Relaxed structures: amorphous As20Ge9Se40Te31

A learned potential made each cell by melting and quenching, and DFT then relaxed it at 0 K.

A cell of the glass, with its volume free (As20Ge9Se40Te31), relaxed in r2SCAN+rVV10:
100
Lattice="14.7854 0 0 0 14.7854 0 0 0 14.7854" pbc="T T T"
Se 5.629 3.008 0.108
Se 3.422 6.044 0.092
Te 13.965 14.091 0.115
Se 7.323 5.941 0.391
Ge 7.638 10.559 0.623
As 1.472 12.129 1.322
Se 11.913 2.255 1.356
As 5.28 5.128 1.368
Se 12.419 8.704 1.493
Ge 14.244 7.206 1.565
Se 9.771 10.906 1.569
Ge 11.591 4.628 1.786
Te 7.563 14.63 1.848
Se 6.315 9.272 2.148
Te 4.016 14.644 2.234
Se 3.348 10.705 2.296
Te 7.97 7.341 2.407
As 8.939 2.683 2.645
Se 13.736 5.154 2.621
Se 1.368 7.968 2.72
Se 14.409 11.724 2.817
Te 2.648 3.982 2.859
Te 1.864 1.319 3.116
Te 9.628 13.183 3.085
As 12.326 1.086 3.455
Se 6.718 3.142 3.467
Se 10.009 4.782 3.52
Ge 0.307 9.734 3.942
Te 5.81 14.359 4.36
As 3.416 11.545 4.53
As 7.659 11.555 4.52
Te 9.929 1.166 4.639
Te 13.746 2.658 5.004
Se 13.125 8.901 4.992
Se 9.096 9.649 5.17
Te 2.973 4.947 5.404
Se 5.272 10.15 5.371
Te 11.984 12.235 5.488
Ge 6.725 4.139 5.618
As 13.973 6.745 5.663
Se 1.688 10.271 5.746
Te 0.765 0.774 6.069
Se 6.879 6.483 6.097
Se 4.628 3.378 6.512
Te 3.778 14.017 6.521
Se 8.049 12.677 6.636
Te 11.588 6.375 6.735
Ge 9.955 11.211 6.751
Se 11.866 14.401 6.778
Se 8.468 3.41 7.061
As 4.745 10.668 7.723
Te 0.596 7.029 7.916
Se 0.129 4.526 8.011
Se 3.694 8.515 8.002
Ge 7.75 5.474 8.074
Te 5.551 0.492 8.21
Te 14.181 14.377 8.239
Se 11.548 2.708 8.309
Ge 12.595 4.814 8.531
As 6.977 9.963 8.686
Se 9.318 6.805 9.212
Se 12.79 9.643 9.174
Te 10.532 11.01 9.279
Se 1.884 14.52 9.698
Te 2.716 2.144 9.846
Te 7.651 12.077 10.11
Te 6.332 4.766 10.157
As 5.471 13.628 10.229
Te 12.649 1.736 10.38
As 3.738 8.5 10.401
Se 6.164 8.588 10.491
Te 2.586 10.874 10.507
Te 9.443 0.223 10.813
Se 12.499 5.621 10.779
Te 2.176 5.688 11.173
Se 9.362 3.617 11.286
As 8.46 5.86 11.322
As 0.922 3.324 11.36
As 13.361 9.825 11.479
Te 6.787 0.549 11.697
Se 12.764 12.189 11.75
As 11.701 3.701 11.988
Te 0.603 14.084 12.368
Se 11.301 8.905 12.501
As 6.103 10.639 12.636
As 4.34 5.716 12.676
As 4.518 3.215 12.84
As 2.926 11.265 13.097
Te 10.284 0.8 13.351
Se 7.928 9.297 13.402
Se 2.622 0.341 13.521
Se 4.246 9.327 13.59
Te 2.029 2.867 13.784
Se 14.469 6.775 13.988
Ge 12.222 7.549 14.206
As 12.419 12.117 14.164
Te 0.819 10.307 14.312
Se 10.259 13.246 14.329
Se 6.418 12.329 14.456
Se 10.733 5.705 14.576

A cell of the glass, with its volume free (As20Ge9Se40Te31), relaxed in r2SCAN+rVV10:
100
Lattice="14.7706 0 0 0 14.7706 0 0 0 14.7706" pbc="T T T"
As 12.308 12.885 0.087
Se 11.172 7.191 0.216
Se 6.826 14.429 0.4
Ge 9.202 14.331 0.576
Ge 12.789 5.523 0.686
Se 6.405 10.228 0.922
Se 10.118 12.148 0.886
Te 7.371 6.291 0.998
Ge 1.943 5.896 1.061
Se 2.285 9.559 1.138
Ge 1.519 11.837 1.183
Ge 0.466 2.609 1.504
Se 2.624 3.653 1.528
As 3.299 0.516 1.888
Te 3.657 12.743 2.344
Se 0.935 0.44 2.363
Ge 7.043 0.754 2.533
Se 9.421 0.947 2.494
Se 5.999 2.89 2.709
Se 14.425 12.063 2.72
Se 12.4 1.72 2.85
Se 12.947 5.467 3.043
Se 1.974 7.006 3.186
As 14.025 3.372 3.479
As 10.266 7.573 3.569
Te 7.389 12.116 3.597
Se 8.205 8.877 3.709
Se 11.653 9.527 3.931
Te 8.826 4.423 4.333
Se 6.132 14.24 4.314
As 2.488 5.046 4.52
Te 0.538 10.614 4.637
Te 11.191 13.387 4.602
As 12.999 0.485 4.825
As 13.673 8.457 4.754
Te 5.051 5.589 4.878
Se 3.514 1.91 5.033
As 5.7 3.055 5.117
Te 4.179 10.113 5.419
Te 10.296 6.288 5.909
Se 8.62 11.856 5.855
Te 9.221 2.21 5.96
As 8.358 9.471 6.05
Te 1.932 13.613 6.45
Te 11.837 1.988 6.662
Te 1.346 5.76 6.766
Se 6.071 9.065 6.792
Te 12.611 12.517 6.823
Te 12.38 8.675 7.046
Te 1.519 8.548 7.19
As 3.969 12.093 7.202
As 3.039 1.114 7.267
Se 0.941 2.376 7.41
Te 7.334 4.743 8.427
Te 10.638 11.583 8.463
Te 11.732 4.569 8.766
Se 14.271 8.17 8.761
Te 6.921 13.831 9.03
Te 2.893 10.816 9.254
Se 8.265 8.519 9.392
Te 4.669 7.181 9.502
Te 9.59 13.888 9.627
Ge 0.64 2.717 9.793
Te 8.789 2.892 9.84
Te 4.167 4.422 9.846
As 10.568 8.025 9.944
As 7.106 6.593 10.337
Te 12.86 2.609 10.406
As 6.063 11.752 10.423
Se 3.877 12.784 10.579
Se 13.781 11.518 10.748
Se 1.493 0.796 10.936
Te 1.619 4.857 10.89
As 10.68 5.721 10.931
Te 12.979 13.918 11.059
Se 3.81 1.516 11.162
Se 12.894 6.306 11.607
Te 6.989 1.919 11.692
Se 10.57 9.181 12.065
Se 0.956 8.961 12.176
Se 4.725 9.478 12.503
As 6.526 4.328 12.597
Se 7.154 12.106 12.568
As 11.096 13.037 12.711
Ge 14.63 10.966 12.9
As 12.461 8.133 13.14
As 3.155 2.471 13.335
Se 10.337 0.446 13.435
Ge 2.778 8.818 13.724
Se 1.198 12.721 13.742
Te 14.192 2.425 13.877
As 5.248 11.375 13.885
Se 8.403 4.674 14.125
Se 3.547 6.621 14.217
Se 3.429 0.232 14.261
Se 5.156 3.428 14.339
Se 0.066 6.154 14.409
Te 8.091 8.721 14.534
Se 11.989 3.426 14.627
Se 12.991 10.543 14.601

A cell of the glass, with its volume free (As20Ge9Se40Te31), relaxed in r2SCAN+rVV10:
100
Lattice="14.6668 0 0 0 14.6668 0 0 0 14.6668" pbc="T T T"
Se 9.032 14.543 0.002
Se 9.21 10.836 0.164
As 13.208 2.106 0.343
Se 8.395 4.894 0.286
Se 1.722 12.939 0.312
Ge 6.436 3.516 0.539
Ge 7.707 12.64 0.616
As 2.281 10.538 0.696
Te 2.084 7.404 0.781
Se 6.008 9.022 0.869
Se 4.614 4.929 1.064
Se 11.342 3.481 1.162
Se 2.973 1.42 1.62
As 12.753 12.949 1.613
As 12.273 10.479 1.767
Se 6.687 1.694 2.086
Te 12.894 6.571 2.111
Te 10.527 14.308 2.079
As 8.544 10.07 2.381
Ge 0.34 8.029 2.601
Se 13.735 1.473 2.674
Se 14.49 10.393 2.741
As 4.563 8.568 2.793
Se 7.287 12.027 2.888
Se 3.255 10.61 2.963
Ge 1.266 2.158 3.106
Se 1.656 4.507 3.235
As 4.638 1.831 3.378
Te 7.593 6.855 3.428
As 4.741 13.983 3.569
Te 10.872 10.58 3.962
As 5.881 4.877 4.122
Te 2.274 13.457 4.343
Te 12.653 5.432 4.658
Te 6.412 8.951 4.752
Te 1.41 7.608 4.969
Te 11.45 13.377 5.008
Se 1.704 1.106 5.233
As 0.521 5.115 5.26
Se 7.296 3.557 5.52
Te 10.343 1.75 5.716
Se 7.988 13.543 5.693
Se 4.592 5.742 5.959
Te 5.436 13.535 6.053
Te 9.75 8.422 6.315
Te 13.965 9.292 6.469
Te 13.641 13.025 6.591
Te 4.005 10.684 7.03
As 8.596 0.571 7.326
As 10.538 3.841 7.441
Se 5.194 2.198 7.525
As 5.986 4.455 7.486
Te 9.81 10.877 7.589
Se 1.487 3.168 7.693
Te 13.093 7.045 7.816
Te 8.02 7.154 8.051
Te 6.449 10.408 8.302
Te 12.535 11.054 8.356
Se 2.675 8.82 8.466
Se 1.908 14.138 8.478
Se 10.456 14.203 8.47
As 1.656 5.37 8.647
Se 12.498 3.33 8.762
Ge 2.216 1.647 9.38
Te 8.81 3.055 9.379
Se 3.961 5.238 9.406
As 4.518 7.65 9.427
Se 6.733 12.701 9.495
Se 4.559 1.717 9.77
Te 9.592 6.091 10.062
Te 14.266 7.888 10.181
As 2.508 12.994 10.582
Ge 11.129 2.883 10.656
Ge 9.828 14.33 10.778
Te 0.381 5.28 10.944
Se 0.576 2.195 11.042
Te 10.484 8.719 11.079
Se 7.747 0.503 11.227
Se 0.159 13.102 11.203
Se 10.08 12.087 11.493
Te 7.686 9.34 11.581
As 7.67 12.006 11.665
Se 11.621 0.876 11.793
As 3.725 7.76 11.778
Te 4.639 10.23 11.895
Se 3.5 14.611 11.978
Se 11.249 4.564 12.347
Se 5.618 6.47 12.493
Se 0.211 9.936 12.743
Se 5.67 2.844 13.061
Te 1.706 1.781 13.327
As 4.148 4.713 13.33
Ge 0.085 12.263 13.413
Te 11.12 8.094 13.688
Se 12.537 12.944 13.905
As 9.888 3.245 13.959
Te 14.024 7.849 14.036
Se 5.538 12.921 14.346
Se 0.166 3.719 14.433
Ge 4.632 10.684 14.486

A cell of the glass, with its volume free (As20Ge9Se40Te31), relaxed in r2SCAN+rVV10:
100
Lattice="14.6259 0 0 0 14.6259 0 0 0 14.6259" pbc="T T T"
Te 8.327 14.622 0.203
Se 7.989 2.533 0.378
Se 2.192 11.193 0.527
Se 13.33 12.305 0.607
As 7.05 6.781 0.704
Te 10.268 8.967 1.106
Te 8.444 11.335 1.134
Te 11.631 2.824 1.429
Te 0.338 1.652 1.543
Te 14.264 8.525 1.612
Te 2.994 0.833 1.695
Te 6.023 13.486 1.676
As 0.676 12.316 2.027
Te 11.824 13.88 1.999
As 3.475 4.769 2.063
Te 10.607 4.983 2.865
Te 7.916 4.361 3.036
Se 1.368 5.378 3.133
Se 4.891 6.434 3.107
As 3.087 8.121 3.077
Te 8.01 8.614 3.079
Te 10.135 12.068 3.219
Se 0.372 10.291 3.384
Te 4.122 2.616 3.536
Se 4.467 10.12 3.485
As 1.182 3.385 4.489
Se 14.087 14.273 4.536
Se 13.398 3.852 4.741
Te 8.519 6.506 4.789
As 8.515 0.091 4.948
As 12.58 10.036 4.934
Se 13.32 7.718 5.025
As 2.938 12.797 5.151
Se 5.207 13.674 5.203
Se 2.33 7.971 5.378
Se 10.671 1.018 5.48
Ge 3.98 9.612 5.745
Te 1.507 0.272 6.008
Te 12.148 13.541 6.106
Te 6.954 1.86 6.334
Te 4.326 5.055 6.419
Se 10.5 9.37 6.39
Se 6.023 8.739 6.548
Se 8.401 12.831 6.486
Se 14.095 11.122 6.558
Te 8.871 3.706 6.915
As 2.073 3.825 6.878
Ge 13.363 4.369 7.031
Ge 12.025 7.706 7.001
Se 3.119 11.396 7.107
As 6.136 12.757 7.26
Se 0.628 5.642 7.597
Se 11.383 5.537 7.732
Se 13.349 2.237 8.074
Te 8.477 9.897 8.64
Te 5.864 0.308 8.829
As 5.248 4.401 8.829
Ge 5.507 8.142 8.822
Ge 13.389 10.605 8.785
Se 9.826 0.478 8.896
Se 13.096 8.275 9.047
Te 1.03 13.241 9.046
Se 6.832 6.176 9.122
Te 2.958 7.742 9.134
As 10.077 2.835 9.158
Se 11.583 12.066 9.322
Se 2.086 2.127 10.033
Ge 14.399 2.756 10.155
Se 6.343 9.901 10.18
Se 0.642 10.969 10.19
Te 3.372 5.349 10.401
As 10.318 10.405 10.539
Se 4.673 13.145 10.524
As 8.362 0.511 10.832
Se 8.344 2.954 10.836
Se 13.961 4.976 10.864
Ge 1.149 0.204 11.092
Se 13.615 1.073 11.637
Te 8.732 12.099 11.793
Se 9.584 7.13 12.221
Se 5.432 1.777 12.29
As 11.955 7.722 12.267
Se 3.414 9.931 12.33
As 1.423 8.611 12.519
Ge 4.43 14.219 12.578
Te 10.402 14.216 12.553
As 4.765 7.842 12.72
Ge 13.451 4.384 13.134
Te 6.318 5.217 13.116
Se 2.1 14.096 13.116
Te 11.147 3.176 13.362
Se 11.752 9.756 13.44
Te 2.656 6.755 13.928
Se 5.327 12.532 14.039
Se 12.983 6.519 14.141
Te 1.042 3.519 14.209
As 0.275 10.116 14.21
As 5.645 2.991 14.377
As 9.457 6.669 14.547
Se 6.013 8.84 14.532

A cell of the glass, with its volume free (As20Ge9Se40Te31), relaxed in r2SCAN+rVV10:
100
Lattice="14.7187 0 0 0 14.7187 0 0 0 14.7187" pbc="T T T"
Se 13.21 11.667 0.08
Te 10.467 3.364 0.314
As 4.636 7.941 0.259
As 9.686 11.117 0.286
Se 13.419 1.332 0.386
Te 1.547 13.085 0.459
Te 5.57 4.482 0.707
Se 3.485 10.054 0.692
Te 9.135 13.615 0.715
As 8.817 5.376 0.898
Se 1.886 3.069 0.959
Ge 10.099 8.198 1.76
Se 12.322 9.018 1.827
Se 6.232 0.425 1.89
Se 8.485 9.971 2.051
Se 13.688 5.534 2.461
As 7.337 13.068 2.497
As 13.768 1.82 2.734
Se 9.625 6.284 3.06
Se 3.804 6.759 3.086
Te 12.017 3.754 3.235
Se 3.631 13.293 3.34
Te 9.862 1.244 3.356
Te 12.256 14.542 3.449
Se 0.698 10.982 3.46
Te 7.06 3.517 3.786
Te 4.95 10.518 3.828
Se 1.583 7.248 3.885
Te 3.262 1.564 3.989
As 0.707 5.011 4.093
As 5.955 1.156 4.151
Te 5.542 7.783 4.587
Se 12.866 8.254 4.82
Te 8.577 13.897 4.768
As 2.192 12.286 4.941
Se 0.299 13.832 5.11
Ge 13.872 10.377 5.163
Se 9.136 8.702 5.573
Se 11.805 11.493 5.631
Te 6.671 11.37 5.847
Se 8.394 3.404 6.02
Te 3.499 3.545 6.038
Se 14.684 5.634 6.324
Se 11.137 5.805 6.274
As 11.366 9.225 6.471
As 2.323 9.441 6.542
As 0.684 0.97 6.572
As 3.192 0.986 6.574
As 7.158 5.251 7
Ge 9.148 6.789 7.035
Se 13.746 3.662 7.234
Se 0.196 10.266 7.303
Se 11.521 0.8 7.419
Se 2.793 7.194 7.534
Te 7.037 0.436 7.666
Te 5.313 12.887 7.711
Se 6.394 8.43 8.034
Se 9.008 11.162 8.315
As 11.946 4.775 8.403
Se 3.289 10.576 8.471
Te 10.241 2.689 8.577
Te 0.579 0.088 9.044
Ge 4.195 8.418 8.983
Se 9.712 7.664 9.248
Se 6.877 4.818 9.332
Ge 12.691 0.11 9.416
Te 3.784 1.766 9.608
As 7.974 9.363 9.647
Se 12.491 12.447 9.73
Te -0.001 6.571 9.971
Ge 10.207 12.059 10.192
Te 6.326 0.811 10.286
Te 9.147 5.096 10.652
Te 13.592 3.904 10.804
Se 3.591 7.556 11.103
Te 2.959 12.532 11.236
Se 9.179 13.841 11.376
As 12.829 7.504 11.455
Te 11.996 1.38 11.604
Se 10.242 10.171 11.671
Te 7.079 12.419 11.901
Ge 3.063 1.801 12.111
Te 1.293 10.41 12.081
Se 3.111 4.17 12.161
Se 11.991 5.321 12.29
Te 5.687 8.167 12.447
Se 0.869 1.062 12.488
Te 8.816 2.806 12.678
Te 6.941 5.004 13.038
As 8.277 10.382 13.074
As 14.709 12.481 13.073
Se 14.173 8.232 13.371
Se 4.668 0.746 13.522
Ge 3.583 13.307 13.628
As 0.151 2.89 13.954
As 12.267 9.538 14.182
Se 9.696 7.253 14.309
Se 2.51 6.961 14.447
Ge 3.175 4.64 14.463
Te 5.374 11.665 14.691

A cell of the glass, with its volume free (As20Ge9Se40Te31), relaxed in r2SCAN+rVV10:
100
Lattice="14.7841 0 0 0 14.7841 0 0 0 14.7841" pbc="T T T"
As 1.283 4.723 0.04
Te 7.398 5.627 0.019
As 12.782 9.784 0.05
Se 14.178 7.831 0.265
Se 13.209 1.721 0.528
Ge 11.281 3.03 0.742
Te 10.276 8.981 0.654
Se 6.657 9.572 0.759
Se 11.761 5.312 1.142
As 5.641 7.362 1.078
As 8.598 0.818 1.539
Te 3.344 4.653 1.705
Se 0.538 11.076 1.853
Te 9.321 11.77 2.169
Te 6.545 2.333 2.263
Te 2.484 7.202 2.438
Se 10.241 2.164 2.686
Te 2.489 14.499 2.692
Se 11.746 12.581 2.83
As 10.25 5.584 2.984
Te 11.014 8.127 3.174
As 13.316 10.76 3.228
Te 5.263 13.937 3.154
Se 8.465 13.981 3.331
Te 0.004 6.674 3.528
Te 6.7 7.631 3.513
Te 5.344 11.192 3.659
As 1.765 11.904 3.739
Se 14.644 1.849 4.309
Te 6.644 5.097 4.65
Se 11.777 4.978 4.764
As 2.037 1.162 4.909
Te 14.304 12.411 5.01
Te 1.65 5.236 5.331
Se 7.536 1.933 5.37
Te 2.451 9.365 5.529
Te 10.472 12.44 5.816
Se 11.437 1.898 5.969
As 4.249 11.228 6.045
Te 10.382 6.414 6.421
Te 0.016 3.375 6.497
Se 1.604 14.17 6.545
As 5.022 5.911 6.584
As 8.059 9.936 6.708
Ge 9.325 2.531 6.837
Se 3.788 3.791 6.951
Te 11.947 14.431 7.019
Te 12.388 9.522 7.183
As 6.378 1.759 7.615
Te 13.758 7.135 7.614
Te 5.668 9.762 7.733
Se 8.738 11.98 7.758
Te 5.409 14.102 7.813
Se 9.192 4.651 7.896
Te 1.542 10.415 7.961
As 3.009 0.324 8.301
Se 8.734 8.22 8.342
Se 8.513 1.301 8.703
Se 6.156 5.767 8.706
Ge 2.824 4.626 9.033
Se 0.512 4.728 9.236
Se 13.727 12.211 9.181
Se 3.992 6.713 9.297
Te 1.056 8.07 9.269
As 10.753 9.251 9.275
Se 14.459 1.293 9.714
Te 11.802 6.935 10.003
Se 2.547 13.471 10.021
Te 11.441 13.217 10.107
Se 11.615 3.194 10.212
As 5.57 2.403 10.345
Ge 0.211 13.854 10.34
Se 3.361 3.128 10.829
Se 8.725 13.943 11.153
As 12.728 1.4 11.402
As 3.61 9.599 11.616
Se 5.255 0.389 11.665
Se 7.092 3.745 11.676
Se 9.934 6.386 11.929
Ge 11.098 4.378 12.225
Se 5.354 7.949 12.216
Te 12.784 9.984 12.225
Te 8.901 10.078 12.344
Se 4.916 11.484 12.449
Ge 12.462 12.569 12.396
Se 14.56 13.704 12.701
As 7.336 0.596 12.865
As 0.565 7.996 12.924
Ge 9.021 12.582 13.034
Se 13.246 4.94 13.096
Se 2.147 6.14 13.086
Ge 13.951 2.652 13.228
Ge 6.437 9.808 13.169
As 5.564 4.373 13.432
Se 2.153 9.756 13.51
Se 9.892 2.822 13.592
Se 1.517 2.599 13.698
Se 11.041 13.152 14.197
Se 7.131 13.368 14.276
Te 5.241 1.917 14.669
